Relaxed structures from a DFT study of the etch step (*O)3Si(NH2) + H2O(g) → (*O)3Si(OH) + NH3(g) (H2O replacing NH2) on α-cristobalite SiO2(101) with 4.9 single silanols per nm²

They can include metastable forms, forms that only their symmetry keeps from distorting, and reference structures, such as a clean host or a free molecule. Many lattices were held, and may come from another functional. Learned potentials proposed many of the starting structures, and made any amorphous part.

A slab (16 H, 64 O and 32 Si atoms), relaxed in r2SCAN+rVV10 with the first 40 atoms held:
112
Lattice="12.8567 0 0 -2.0524 12.6918 0 0 0 25" pbc="T T F"
H 7.08 2.814 6
H 3.353 5.987 6
H -0.375 9.16 6
H 8.755 12.333 6
H 1.73 0.184 6.474
H 10.859 3.357 6.474
H 7.132 6.53 6.474
H 3.405 9.703 6.474
O 5.86 1.102 7.332
O 2.133 4.275 7.332
O 11.262 7.448 7.332
O 7.535 10.621 7.332
Si 6.589 2.542 7.355
Si 2.862 5.715 7.355
Si -0.866 8.888 7.355
Si 8.264 12.061 7.355
Si 2.254 0.295 7.843
O 9.267 0.518 7.774
Si 11.383 3.467 7.843
O 5.539 3.691 7.774
Si 7.656 6.64 7.843
O 1.812 6.864 7.774
Si 3.929 9.813 7.843
O 10.941 10.037 7.774
O 0 2.816 7.898
O 9.129 5.989 7.898
O 5.402 9.162 7.898
O 1.675 12.335 7.898
Si 5.232 0.017 8.345
O 2.383 1.84 8.29
Si 1.505 3.19 8.345
O 11.512 5.013 8.29
Si 10.634 6.363 8.345
O 7.785 8.186 8.29
Si 6.907 9.536 8.345
O 4.058 11.358 8.29
O 7.806 2.577 8.414
O 4.078 5.75 8.414
O 0.351 8.923 8.414
O 9.481 12.096 8.414
Si 9.106 1.72 8.849
Si 5.38 4.893 8.85
O 10.41 2.674 8.865
O 6.681 5.849 8.866
Si 1.65 8.066 8.856
O 2.954 9.02 8.867
Si 10.777 11.239 8.852
O -0.772 12.189 8.868
O 5.263 0.635 9.835
O 1.546 3.811 9.835
O 10.672 7.013 9.818
O 6.909 10.177 9.826
O 8.906 1.149 10.345
O 5.199 4.309 10.347
O 10.54 10.681 10.349
O 1.449 7.499 10.358
O 0.112 2.103 11.228
O 9.225 5.324 11.204
Si 4.614 0.378 11.285
Si 0.884 3.528 11.274
Si 10.004 6.745 11.256
O 5.473 8.524 11.271
Si 6.262 9.94 11.284
O 1.755 11.664 11.274
O 3.587 1.589 11.61
O -0.144 4.724 11.619
O 8.979 7.938 11.604
O 5.256 11.15 11.643
Si 9.41 1.358 11.869
Si 5.698 4.535 11.871
Si 1.932 7.675 11.897
Si 11.057 10.832 11.875
O -0.329 10.194 12.013
O 10.874 0.711 12.074
O 7.167 3.917 12.121
O 3.408 7.061 12.101
O 9.56 2.923 12.247
O 5.802 6.098 12.244
O 2.032 9.23 12.325
O -1.658 12.388 12.315
O 5.761 0.4 12.421
Si 12.412 1.078 12.361
O 2.035 3.522 12.417
Si 8.716 4.295 12.355
O 11.169 6.741 12.378
Si 4.944 7.463 12.384
O 7.449 9.945 12.382
Si 1.192 10.606 12.374
Si 3.403 2.724 12.745
Si -0.379 5.865 12.748
O 8.36 0.615 12.837
O 4.65 3.746 12.828
O 0.897 6.853 12.835
Si 8.746 9.059 12.754
O 10.031 10.041 12.843
Si 5.064 12.278 12.8
O -0.275 1.8 13.818
O 8.938 4.996 13.811
O 5.09 8.096 13.869
O 1.375 11.221 13.866
H 1.204 12.159 14.006
O 3.198 1.964 14.182
H 9.845 4.964 14.152
O -0.744 5.145 14.164
H 5.985 8.259 14.194
O 8.395 8.334 14.166
H 0.548 1.625 14.286
H -0.425 4.242 14.286
H 8.693 7.424 14.283
O 4.959 11.639 14.279
H 4.299 10.954 14.426
H 3.821 2.176 14.882
